Relaxed structures from a DFT study of HCO adsorbed on Al-terminated γ-TiAl(110)

They can include metastable forms and reference structures, such as a clean host or a free molecule. Learned potentials proposed many of the starting structures, and made any amorphous part.

A slab (Al48CHOTi36), relaxed in rev-vdW-DF2 with the first 48 atoms held:
87
Lattice="12.1905 0 0 -4.0635 11.2331 0 0 0 22.5" pbc="T T F"
Al 0 1.404 6
Al 4.064 1.404 6
Al 8.127 1.404 6
Al 0 4.212 6
Al 4.064 4.212 6
Al 8.127 4.212 6
Al 0 7.021 6
Al 4.064 7.021 6
Al 8.127 7.021 6
Al 0 9.829 6
Al 4.064 9.829 6
Al 8.127 9.829 6
Ti 2.032 0 7.404
Ti 6.095 0 7.404
Ti 10.159 0 7.404
Ti 2.032 2.808 7.404
Ti 6.095 2.808 7.404
Ti 10.159 2.808 7.404
Ti -2.032 5.617 7.404
Ti 2.032 5.617 7.404
Ti 6.095 5.617 7.404
Ti -2.032 8.425 7.404
Ti 2.032 8.425 7.404
Ti 6.095 8.425 7.404
Al 0 1.404 8.808
Al 4.064 1.404 8.808
Al 8.127 1.404 8.808
Al 0 4.212 8.808
Al 4.064 4.212 8.808
Al 8.127 4.212 8.808
Al 0 7.021 8.808
Al 4.064 7.021 8.808
Al 8.127 7.021 8.808
Al 0 9.829 8.808
Al 4.064 9.829 8.808
Al 8.127 9.829 8.808
Ti 2.032 0 10.212
Ti 6.095 0 10.212
Ti 10.159 0 10.212
Ti 2.032 2.808 10.212
Ti 6.095 2.808 10.212
Ti 10.159 2.808 10.212
Ti -2.032 5.617 10.212
Ti 2.032 5.617 10.212
Ti 6.095 5.617 10.212
Ti -2.032 8.425 10.212
Ti 2.032 8.425 10.212
Ti 6.095 8.425 10.212
Al 0.005 1.426 11.629
Al 4.063 1.39 11.64
Al 8.129 1.401 11.616
Al 0.007 4.228 11.637
Al 4.064 4.204 11.634
Al 8.119 4.222 11.622
Al 4.084 7.019 11.636
Al 8.113 7.018 11.63
Al 0.003 9.813 11.643
Al 4.07 9.826 11.63
Al 8.119 9.841 11.618
Al -0.001 7.029 11.698
Ti 10.173 0.031 12.995
Ti 6.126 2.779 13.009
Ti 10.123 2.833 13.017
Ti 6.095 8.439 13.032
Ti 2.066 11.203 13.037
Ti 1.982 0.014 13.061
Ti 2.041 2.827 13.072
Ti 2.068 5.62 13.064
Ti 6.059 5.601 13.061
Ti 10.133 5.627 13.054
Ti 2.046 8.413 13.142
Ti -2.117 8.457 13.053
Al 4.092 1.371 14.348
Al 8.139 1.405 14.349
Al -0.036 4.224 14.348
Al 8.11 4.214 14.348
Al -0.017 9.816 14.32
Al -0.033 1.442 14.354
Al 4.151 4.156 14.367
Al 8.094 7.018 14.358
Al 4.178 9.874 14.357
Al 8.082 9.859 14.358
Al 4.34 7.038 14.535
O 2.439 6.922 14.644
Al -0.39 7.029 14.612
C 1.377 7.752 15.153
H 1.68 8.232 16.093

A slab (Al48CHOTi36), relaxed in rev-vdW-DF2 with the first 48 atoms held:
87
Lattice="12.1905 0 0 -4.0635 11.2331 0 0 0 22.5" pbc="T T F"
Al 0 1.404 6
Al 4.064 1.404 6
Al 8.127 1.404 6
Al 0 4.212 6
Al 4.064 4.212 6
Al 8.127 4.212 6
Al 0 7.021 6
Al 4.064 7.021 6
Al 8.127 7.021 6
Al 0 9.829 6
Al 4.064 9.829 6
Al 8.127 9.829 6
Ti 2.032 0 7.404
Ti 6.095 0 7.404
Ti 10.159 0 7.404
Ti 2.032 2.808 7.404
Ti 6.095 2.808 7.404
Ti 10.159 2.808 7.404
Ti -2.032 5.617 7.404
Ti 2.032 5.617 7.404
Ti 6.095 5.617 7.404
Ti -2.032 8.425 7.404
Ti 2.032 8.425 7.404
Ti 6.095 8.425 7.404
Al 0 1.404 8.808
Al 4.064 1.404 8.808
Al 8.127 1.404 8.808
Al 0 4.212 8.808
Al 4.064 4.212 8.808
Al 8.127 4.212 8.808
Al 0 7.021 8.808
Al 4.064 7.021 8.808
Al 8.127 7.021 8.808
Al 0 9.829 8.808
Al 4.064 9.829 8.808
Al 8.127 9.829 8.808
Ti 2.032 0 10.212
Ti 6.095 0 10.212
Ti 10.159 0 10.212
Ti 2.032 2.808 10.212
Ti 6.095 2.808 10.212
Ti 10.159 2.808 10.212
Ti -2.032 5.617 10.212
Ti 2.032 5.617 10.212
Ti 6.095 5.617 10.212
Ti -2.032 8.425 10.212
Ti 2.032 8.425 10.212
Ti 6.095 8.425 10.212
Al -0.008 1.411 11.624
Al 4.082 1.392 11.627
Al 8.13 1.421 11.624
Al 8.131 4.214 11.636
Al 0.004 7.021 11.642
Al 4.055 6.992 11.645
Al 8.12 7.025 11.617
Al 0.008 9.821 11.64
Al 4.066 9.814 11.617
Al 8.113 9.851 11.618
Al -0.001 4.225 11.673
Al 4.072 4.219 11.662
Ti 10.116 0.018 13.009
Ti 2.04 2.757 13.018
Ti 6.126 5.613 13.05
Ti 6.108 8.425 13.005
Ti -2.115 8.477 13.025
Ti 2.099 11.213 13.014
Ti 2.029 0.012 13.059
Ti 6.092 2.808 13.065
Ti 10.183 2.829 13.065
Ti -2.053 5.673 13.056
Ti 2.069 8.385 13.056
Ti 1.973 5.567 13.232
Al 4.175 1.346 14.334
Al -0.063 1.397 14.345
Al 8.136 1.417 14.348
Al -0.106 7.141 14.328
Al 0.016 9.835 14.336
Al 8.135 4.22 14.36
Al 4.155 7.031 14.357
Al 8.105 7.049 14.354
Al 4.081 9.818 14.353
Al 8.08 9.867 14.352
Al 4.281 4.239 14.564
Al -0.346 4.305 14.587
C 2.284 4.039 14.76
H 1.964 2.957 14.994
O 1.304 4.917 15.243

A slab (Al48CHOTi36), relaxed in rev-vdW-DF2 with the first 48 atoms held:
87
Lattice="12.1905 0 0 -4.0635 11.2331 0 0 0 22.5" pbc="T T F"
Al 0 1.404 6
Al 4.064 1.404 6
Al 8.127 1.404 6
Al 0 4.212 6
Al 4.064 4.212 6
Al 8.127 4.212 6
Al 0 7.021 6
Al 4.064 7.021 6
Al 8.127 7.021 6
Al 0 9.829 6
Al 4.064 9.829 6
Al 8.127 9.829 6
Ti 2.032 0 7.404
Ti 6.095 0 7.404
Ti 10.159 0 7.404
Ti 2.032 2.808 7.404
Ti 6.095 2.808 7.404
Ti 10.159 2.808 7.404
Ti -2.032 5.617 7.404
Ti 2.032 5.617 7.404
Ti 6.095 5.617 7.404
Ti -2.032 8.425 7.404
Ti 2.032 8.425 7.404
Ti 6.095 8.425 7.404
Al 0 1.404 8.808
Al 4.064 1.404 8.808
Al 8.127 1.404 8.808
Al 0 4.212 8.808
Al 4.064 4.212 8.808
Al 8.127 4.212 8.808
Al 0 7.021 8.808
Al 4.064 7.021 8.808
Al 8.127 7.021 8.808
Al 0 9.829 8.808
Al 4.064 9.829 8.808
Al 8.127 9.829 8.808
Ti 2.032 0 10.212
Ti 6.095 0 10.212
Ti 10.159 0 10.212
Ti 2.032 2.808 10.212
Ti 6.095 2.808 10.212
Ti 10.159 2.808 10.212
Ti -2.032 5.617 10.212
Ti 2.032 5.617 10.212
Ti 6.095 5.617 10.212
Ti -2.032 8.425 10.212
Ti 2.032 8.425 10.212
Ti 6.095 8.425 10.212
Al 0.004 1.409 11.616
Al 4.078 1.402 11.632
Al 8.102 1.39 11.63
Al -0.017 4.214 11.627
Al 8.118 4.197 11.616
Al 8.136 7.027 11.606
Al 4.047 9.807 11.646
Al 8.145 9.85 11.608
Al 4.059 4.237 11.671
Al -0.005 7.028 11.65
Al 4.09 7.004 11.684
Al 0.027 9.804 11.651
Ti 2.058 0.02 13.027
Ti 10.189 0.023 13.005
Ti 1.998 2.801 12.99
Ti 10.131 2.776 13
Ti 10.112 5.603 13.004
Ti -2.074 8.442 13.02
Ti 6.167 8.483 13.007
Ti 6.079 2.816 13.07
Ti 6.194 5.634 13.057
Ti 2.015 11.188 13.066
Ti 1.923 5.583 13.164
Ti 2.078 8.26 13.207
Al 8.118 1.391 14.345
Al 4.149 9.881 14.35
Al 8.152 9.873 14.349
Al 0.004 1.417 14.351
Al 4.041 1.427 14.363
Al -0.163 4.165 14.351
Al 8.14 4.186 14.356
Al -0.199 7.001 14.383
Al 8.147 7.048 14.362
Al -0.018 9.792 14.36
Al 4.25 4.308 14.46
Al 4.531 7.196 14.607
O 2.699 5.197 14.992
C 2.669 6.664 15.041
H 2.106 6.97 15.934

A slab (Al48CHOTi36), relaxed in rev-vdW-DF2 with the first 48 atoms held:
87
Lattice="12.1905 0 0 -4.0635 11.2331 0 0 0 22.5" pbc="T T F"
Al 0 1.404 6
Al 4.064 1.404 6
Al 8.127 1.404 6
Al 0 4.212 6
Al 4.064 4.212 6
Al 8.127 4.212 6
Al 0 7.021 6
Al 4.064 7.021 6
Al 8.127 7.021 6
Al 0 9.829 6
Al 4.064 9.829 6
Al 8.127 9.829 6
Ti 2.032 0 7.404
Ti 6.095 0 7.404
Ti 10.159 0 7.404
Ti 2.032 2.808 7.404
Ti 6.095 2.808 7.404
Ti 10.159 2.808 7.404
Ti -2.032 5.617 7.404
Ti 2.032 5.617 7.404
Ti 6.095 5.617 7.404
Ti -2.032 8.425 7.404
Ti 2.032 8.425 7.404
Ti 6.095 8.425 7.404
Al 0 1.404 8.808
Al 4.064 1.404 8.808
Al 8.127 1.404 8.808
Al 0 4.212 8.808
Al 4.064 4.212 8.808
Al 8.127 4.212 8.808
Al 0 7.021 8.808
Al 4.064 7.021 8.808
Al 8.127 7.021 8.808
Al 0 9.829 8.808
Al 4.064 9.829 8.808
Al 8.127 9.829 8.808
Ti 2.032 0 10.212
Ti 6.095 0 10.212
Ti 10.159 0 10.212
Ti 2.032 2.808 10.212
Ti 6.095 2.808 10.212
Ti 10.159 2.808 10.212
Ti -2.032 5.617 10.212
Ti 2.032 5.617 10.212
Ti 6.095 5.617 10.212
Ti -2.032 8.425 10.212
Ti 2.032 8.425 10.212
Ti 6.095 8.425 10.212
Al 0 1.441 11.583
Al 0.003 4.237 11.62
Al 4.064 4.188 11.638
Al 8.13 4.2 11.622
Al 0.009 7.047 11.64
Al 4.068 7.022 11.624
Al 8.122 7.006 11.615
Al 8.124 9.795 11.582
Al 4.074 1.385 11.677
Al 8.117 1.373 11.692
Al 0.016 9.847 11.677
Al 4.055 9.86 11.694
Ti 10.305 0.002 12.935
Ti 1.875 0 12.958
Ti 1.985 2.814 13.033
Ti 6.115 2.777 13.021
Ti 10.173 2.83 13.012
Ti -2.031 5.637 13.021
Ti 2.049 5.632 13.03
Ti 6.1 5.58 13.01
Ti -2.08 8.423 13.032
Ti 2.059 8.448 13.024
Ti 6.099 8.408 13.011
Ti 2.013 11.231 13.657
Al -0.007 4.239 14.344
Al 8.141 4.238 14.343
Al 8.107 7.003 14.338
Al -0.022 1.425 14.365
Al 3.852 1.565 14.429
Al 4.078 4.231 14.364
Al 0.019 6.996 14.36
Al 4.093 6.991 14.354
Al -0.207 9.664 14.425
Al 8.1 9.809 14.364
Al 8.443 1.521 14.518
Al 4.379 9.713 14.524
O 0.503 11.232 14.973
C 7.431 0.002 15.205
H 7.014 0.004 16.223
